Computed properties of Fr2Ag2TiTe4 (C222)

This crystal was built from Fr2Cu2TiTe4 (C222; itself a constructed crystal) by replacing Cu by Ag.

How was it computed?
r2SCAN: meta-GGA DFT (our DFT code), gave the structure
HSE06: hybrid DFT (our DFT code), at the r2SCAN geometry
PBEsol: plane-wave DFT (our DFT code), relaxed for itself
PET-MAD-S 1.6+D3(BJ): machine-learned potential, relaxed for itself

Computing times, on virtual CPUs of a shared AMD EPYC server
Method | k-points | One run
r2SCAN (our DFT code) | 5×5×4 | 2.4 min on 1 CPU
PBEsol (our DFT code) | 5×5×4 | 83 s on 1 CPU
HSE06 (our DFT code) | 3×3×3 | 1.7 min on 2 CPUs
DD-RSH-CAM (VASP) | 3×3×3 | not given
PET-MAD-S 1.6+D3(BJ) | n/a | under 1 s on 1 CPU
One run is the wall time to compute the 9-atom cell from scratch, at fixed geometry with those k-points, plus any analysis of its bands, orbitals and charges, which differs between methods. One run of DD-RSH-CAM (VASP) leaves out the run for its permittivity.

Spin-orbit coupling is left out of the properties listed below, though the crystal holds Te.

Where are the atoms?
The crystal is orthorhombic (C222). Its primitive cell in extended XYZ format, in Å:
9
Lattice="3.3041 -7.7495 0 3.3041 7.7495 0 0 0 6.5884" pbc="T T T"
Ti 3.304 0 0
Ag 0 0 0
Ag 3.304 0 3.294
Te 4.823 -1.557 5.083
Te 1.785 1.557 5.083
Te 4.823 1.557 1.505
Te 1.785 -1.557 1.505
Fr 1.652 3.875 1.747
Fr 1.652 -3.875 4.841

What does the calculation predict?
Property | r2SCAN | HSE06 | PBEsol | PET-MAD-S 1.6+D3(BJ)
Band gap (eV) | 1.29 | 1.70 | 0.98 | n/a
Formation energy (eV/atom) | −0.862 | n/a | −0.685 | −0.824
Volume per atom (Å³) | 37.49 | n/a | 34.98 | 36.22
Mean static permittivity | 9.1 | n/a | n/a | n/a
Bulk modulus (GPa) | n/a | n/a | 22 | 22
Harmonic-mean electron mass (m_e) | 0.925 | n/a | 0.776 | n/a

In r2SCAN the gap is indirect; the valence edge is mainly Te p; the conduction edge is mainly Ti d. The hybrid DD-RSH-CAM in the program VASP disagrees on the band gap, giving 2.22 eV.

What is known of its stability?
At 0 K, r2SCAN finds no imaginary vibration at the zone centre.